Relaxed surfaces of N7Ta12Nb3In3 (P-31m)

Miller indices refer to the conventional cell with roughly a = 5.3 Å, c = 29.9 Å. A slab's termination, or an adsorbate's site, needn't be the most stable one. Unless it was free, the lattice is the bulk crystal's, which may come from another functional.

A (0001) slab (6 In, 14 N, 6 Nb and 24 Ta atoms), relaxed in r2SCAN with the first 34 atoms held:
50
Lattice="5.3187 0 0 -2.6593 4.6061 0 0 0 41.8692" pbc="T T F"
Ta 1.765 0 12.356
Ta -0.882 1.528 12.356
Ta 1.777 3.078 12.356
N 0 0 13.566
Ta 3.541 0 14.773
Ta 0.889 1.539 14.773
Ta -1.771 3.067 14.773
N 2.659 1.535 16.023
N 0 3.071 16.023
Ta 1.773 0 17.268
Ta -0.887 1.536 17.268
Ta 1.773 3.07 17.268
N 0 0 18.48
Ta 3.545 0 19.689
Ta 0.887 1.536 19.689
Ta -1.772 3.07 19.689
N 2.659 1.535 20.935
N 0 3.071 20.935
Ta 1.774 0 22.181
Ta -0.887 1.536 22.181
Ta 1.772 3.07 22.181
N 0 0 23.389
Ta 3.545 0 24.601
Ta 0.887 1.536 24.601
Ta -1.773 3.07 24.601
N 2.659 1.535 25.846
N 0 3.071 25.846
Ta 1.777 0 27.096
Ta -0.889 1.539 27.096
Ta 1.771 3.067 27.096
N 0 0 28.303
Ta 3.554 0 29.513
Ta 0.882 1.528 29.513
Ta -1.777 3.078 29.513
In 1.796 0 7.396
In -0.898 1.556 7.396
In 1.761 3.05 7.396
Nb 3.55 0 9.888
Nb 0.885 1.532 9.888
Nb -1.775 3.074 9.888
N 2.659 1.535 11.152
N 0 3.071 11.152
N 2.659 1.535 30.717
N 0 3.071 30.717
Nb 1.769 0 31.981
Nb -0.885 1.532 31.981
Nb 1.775 3.074 31.981
In 3.522 0 34.474
In 0.898 1.556 34.474
In -1.761 3.05 34.474
